Relaxed crystal structures

MgSn (P4/mmm), relaxed in r2SCAN:
{"group": "P4/mmm", "cell": {"a": 3.321, "c": 4.253}, "sites": [["Mg", "1a", 0, 0, 0], ["Sn", "1d", 0.5, 0.5, 0.5]]}

LiMg2Sn (Fm-3m), relaxed in r2SCAN:
{"group": "Fm-3m", "cell": {"a": 6.992}, "sites": [["Sn", "4a", 0, 0, 0], ["Li", "4b", 0.5, 0.5, 0.5], ["Mg", "8c", 0.25, 0.25, 0.25]]}

LiMg2Sn (F-43m), relaxed in r2SCAN:
{"group": "F-43m", "cell": {"a": 6.955}, "sites": [["Sn", "4a", 0, 0, 0], ["Mg", "4b", 0.5, 0.5, 0.5], ["Mg", "4c", 0.25, 0.25, 0.25], ["Li", "4d", 0.75, 0.75, 0.75]]}

Ca2MgSn (Fm-3m), relaxed in r2SCAN:
{"group": "Fm-3m", "cell": {"a": 7.688}, "sites": [["Sn", "4a", 0, 0, 0], ["Mg", "4b", 0.5, 0.5, 0.5], ["Ca", "8c", 0.25, 0.25, 0.25]]}

MgTi2Sn (Fm-3m), relaxed in r2SCAN:
{"group": "Fm-3m", "cell": {"a": 6.661}, "sites": [["Sn", "4a", 0, 0, 0], ["Mg", "4b", 0.5, 0.5, 0.5], ["Ti", "8c", 0.25, 0.25, 0.25]]}

MgTiSn (P4/nmm), relaxed in r2SCAN:
{"group": "P4/nmm", "origin": 2, "cell": {"a": 4.219, "c": 7.276}, "sites": [["Ti", "2a", 0.75, 0.25, 0], ["Sn", "2c", 0.25, 0.25, 0.2702], ["Mg", "2c", 0.25, 0.25, 0.6709]]}

MgTiSn (P4/nmm), no spin, relaxed in r2SCAN:
{"group": "P4/nmm", "origin": 2, "cell": {"a": 4.261, "c": 7.136}, "sites": [["Ti", "2a", 0.75, 0.25, 0], ["Sn", "2c", 0.25, 0.25, 0.2633], ["Mg", "2c", 0.25, 0.25, 0.6771]]}

Mg2TiNbSn2 (P-4m2), relaxed in r2SCAN:
{"group": "P-4m2", "cell": {"a": 4.155, "c": 7.336}, "sites": [["Ti", "1a", 0, 0, 0], ["Nb", "1b", 0.5, 0.5, 0], ["Sn", "2g", 0, 0.5, 0.2774], ["Mg", "2g", 0, 0.5, 0.676]]}

LiMgRuSn (F-43m), relaxed in r2SCAN:
{"group": "F-43m", "cell": {"a": 6.369}, "sites": [["Sn", "4a", 0, 0, 0], ["Mg", "4b", 0.5, 0.5, 0.5], ["Ru", "4c", 0.25, 0.25, 0.25], ["Li", "4d", 0.75, 0.75, 0.75]]}

MgTi2Sn (P42/mmc), relaxed in r2SCAN:
{"group": "P4_2/mmc", "cell": {"a": 5.316, "c": 5.321}, "sites": [["Sn", "2c", 0, 0.5, 0], ["Mg", "2e", 0, 0, 0.25], ["Ti", "4k", 0.2605, 0.5, 0.5]]}

MgTiNbSn (Pmmm), relaxed in r2SCAN:
{"group": "Pmmm", "cell": {"a": 5.384, "b": 5.334, "c": 5.301}, "sites": [["Sn", "1e", 0, 0.5, 0], ["Sn", "1d", 0.5, 0, 0.5], ["Mg", "2q", 0, 0, 0.2502], ["Ti", "2l", 0.2596, 0.5, 0.5], ["Nb", "2o", 0.5, 0.2614, 0]]}

Mg2Ti3NbSn2 (Pmm2), relaxed in r2SCAN:
{"group": "Pmm2", "cell": {"a": 5.359, "b": 5.302, "c": 5.323}, "sites": [["Sn", "1a", 0, 0, 0.5], ["Sn", "1d", 0.5, 0.5, -0.0104], ["Mg", "2g", 0, 0.2505, 0.001], ["Ti", "2f", 0.2607, 0.5, 0.4866], ["Nb", "1c", 0.5, 0, 0.263], ["Ti", "1c", 0.5, 0, 0.7389]]}

MgTiNbSn (Ama2), relaxed in r2SCAN:
{"group": "Ama2", "cell": {"a": 5.294, "b": 7.582, "c": 7.577}, "sites": [["Mg", "4a", 0, 0, 0], ["Sn", "4b", 0.25, 0.2556, 0.2435], ["Nb", "4b", 0.25, 0.8878, 0.3744], ["Ti", "4b", 0.25, 0.1269, 0.6135]]}
